Relaxed point defects in TaCo2 (Fd-3m)

Each is one defect in a periodic cell, named by the atoms that it adds and removes. Nearby atoms may have rearranged, and its site needn't be the most stable one. Unless it was free, the lattice is the bulk crystal's, which may come from another functional.

One interstitial H atom (Co32HTa16, net moment 50.5 μB), relaxed in r2SCAN with the lattice free:
49
Lattice="-6.7674 6.7633 -0.0008 -0.0007 -6.7632 -6.7632 -0.0002 -6.7643 6.7643" pbc="T T T"
Ta -0.835 -4.226 -4.217
Ta -4.222 -0.867 -4.22
Co -1.687 -8.465 -3.373
Co -3.383 -3.393 -3.384
Co -1.691 -1.71 -3.391
Co -6.756 -0.009 -3.377
Ta -2.535 -5.929 -2.536
Ta -5.924 -2.545 -2.536
Co -1.687 -10.147 -1.69
Co -3.381 -8.46 -1.686
Co -1.691 -3.401 -1.7
Co -3.383 -1.706 -1.697
Co -5.071 -0.011 -1.692
Co -6.76 1.681 -1.693
Ta -4.222 -4.229 -0.858
Ta -0.843 -0.92 -0.911
Ta -0.841 -7.614 -0.84
Ta -4.227 2.53 -0.841
Co -3.377 -6.772 0.002
Co -1.686 -5.083 -0.002
Co -6.755 -3.386 0
Co -5.071 -1.702 -0.001
Co -3.401 -0.011 -0.002
Co -6.763 3.372 -0.004
Co -5.071 5.064 0.001
H -0.844 0.406 0.413
Ta -2.534 -9.31 0.844
Ta -2.534 -2.548 0.843
Ta -5.923 0.832 0.842
Ta -5.835 -5.909 0.864
Co -1.686 -6.776 1.691
Co -3.364 -5.076 1.697
Co -5.06 -3.387 1.693
Co -6.76 -1.702 1.691
Co -1.725 -0.02 1.741
Co -3.392 1.684 1.693
Co -5.076 3.371 1.689
Co -6.764 5.051 1.699
Ta -0.84 -4.237 2.537
Ta -4.227 -0.851 2.54
Co -5.06 -5.081 3.386
Co -3.373 -3.391 3.383
Co -6.763 -0.014 3.382
Co -5.075 1.679 3.38
Ta -2.535 -5.93 4.225
Ta -5.891 -2.558 4.216
Co -5.072 -0.009 5.074
Co -6.763 1.69 5.06
Co -1.724 -5.034 6.754
